Relaxed structures: Si0.875Ge0.125/Si0.25Ge0.6875Sn0.0625 on Ge(110)

Each layer is strained to the substrate's lattice, and an alloy is one quasirandom cell.

A superlattice of the two layers (Ge52Si72Sn4), relaxed in r2SCAN:
128
Lattice="7.9903 0 0 0 11.3 0 0 0 31.1888" pbc="T T T"
Si 1.993 4.241 0.947
Si 7.98 0.008 0.975
Si 5.999 4.185 0.988
Si 4.016 5.565 0.974
Si 7.971 5.575 0.972
Si 5.998 9.914 0.957
Si 4.007 11.284 0.999
Si 1.993 10.012 1.117
Si 2 2.779 2.814
Si 4.01 7.064 2.835
Si 7.977 7.064 2.832
Si 5.995 8.459 2.832
Si 4.015 1.449 2.857
Si 7.972 1.448 2.858
Si 5.992 2.819 2.903
Si 1.997 8.421 2.857
Si 4.017 0.013 4.746
Si 7.972 0.003 4.746
Ge 2.003 4.242 4.736
Si 7.971 5.632 4.725
Si 5.989 9.926 4.714
Si 5.989 4.263 4.777
Si 4.016 5.657 4.754
Ge 2.005 9.894 4.772
Si 4.004 1.423 6.665
Si 7.984 1.422 6.659
Si 1.999 2.787 6.675
Si 5.994 2.815 6.667
Ge 0.025 7.06 6.664
Si 3.975 7.058 6.668
Si 2.027 8.461 6.701
Ge 5.966 8.487 6.657
Si 2.001 4.234 8.564
Si 5.991 4.245 8.56
Si 0 5.601 8.585
Si 3.997 5.622 8.562
Si 2.003 9.905 8.571
Si 5.991 9.929 8.587
Si 0.001 11.285 8.561
Si 3.998 11.29 8.572
Si 7.988 1.432 10.448
Si 2.002 2.784 10.438
Si 5.991 2.81 10.444
Si 4.002 7.079 10.448
Si 1.998 8.44 10.434
Si 4 1.436 10.456
Si 7.986 7.073 10.451
Si 5.994 8.469 10.458
Si 5.989 4.25 12.331
Si 4.02 5.644 12.344
Si 7.967 5.624 12.331
Ge 2.003 9.918 12.344
Si 5.99 9.94 12.335
Si 4.019 0.019 12.358
Si 7.969 0.015 12.355
Ge 2.003 4.243 12.361
Si 7.977 1.451 14.249
Si 5.99 2.815 14.217
Ge 0.017 7.079 14.245
Si 3.982 7.068 14.232
Si 2.031 8.436 14.235
Si 4.01 1.429 14.277
Si 2.002 2.774 14.285
Ge 5.961 8.485 14.258
Ge 2.035 9.893 16.132
Ge 0.015 0 16.183
Si 3.984 0.012 16.188
Ge 2.002 4.218 16.227
Ge 5.987 4.233 16.158
Ge 0.005 5.658 16.239
Ge 3.988 5.684 16.206
Ge 5.96 9.906 16.264
Ge 5.984 2.714 18.06
Ge 0.021 1.376 18.211
Ge 3.969 1.352 18.186
Ge 3.994 7.126 18.215
Ge 7.989 7.134 18.212
Si 5.989 8.503 18.233
Ge 1.999 8.579 18.185
Ge 2.003 2.84 18.256
Si 1.991 10.043 20.097
Si 3.993 0.009 20.187
Si 7.988 0.036 20.217
Si 1.994 4.243 20.216
Sn 5.995 4.157 20.182
Ge 0.084 5.681 20.187
Ge 3.91 5.666 20.185
Ge 5.995 9.918 20.191
Ge 4.002 1.363 22.209
Si 7.981 1.386 22.19
Ge 1.972 2.812 22.178
Ge 4.057 7.006 22.202
Ge 7.923 7.017 22.211
Sn 2 8.539 22.161
Ge 5.984 8.481 22.198
Si 6.016 2.7 22.273
Si 3.995 0.006 24.211
Ge 7.989 0.027 24.192
Ge 1.992 4.224 24.204
Ge 5.998 4.165 24.184
Ge 4.013 5.623 24.214
Ge 7.971 5.632 24.22
Ge 5.966 9.891 24.226
Ge 2.023 9.99 24.271
Ge 5.985 2.731 26.133
Ge 0.004 1.39 26.223
Ge 3.986 1.364 26.187
Ge 2 2.833 26.228
Ge 4.007 7.108 26.202
Ge 7.976 7.12 26.192
Ge 1.998 8.549 26.216
Si 5.99 8.498 26.205
Si 1.993 10.017 28.125
Si 0.002 0.023 28.21
Si 3.99 0.002 28.174
Si 1.994 4.24 28.189
Sn 5.994 4.176 28.245
Ge 0.09 5.687 28.179
Ge 3.903 5.681 28.197
Ge 5.994 9.905 28.171
Si -0.001 1.359 30.2
Ge 3.994 1.359 30.193
Ge 1.968 2.827 30.165
Ge 4.048 6.999 30.236
Ge 7.937 6.997 30.225
Ge 5.993 8.479 30.194
Sn 1.997 8.564 30.225
Si 6.02 2.695 30.326
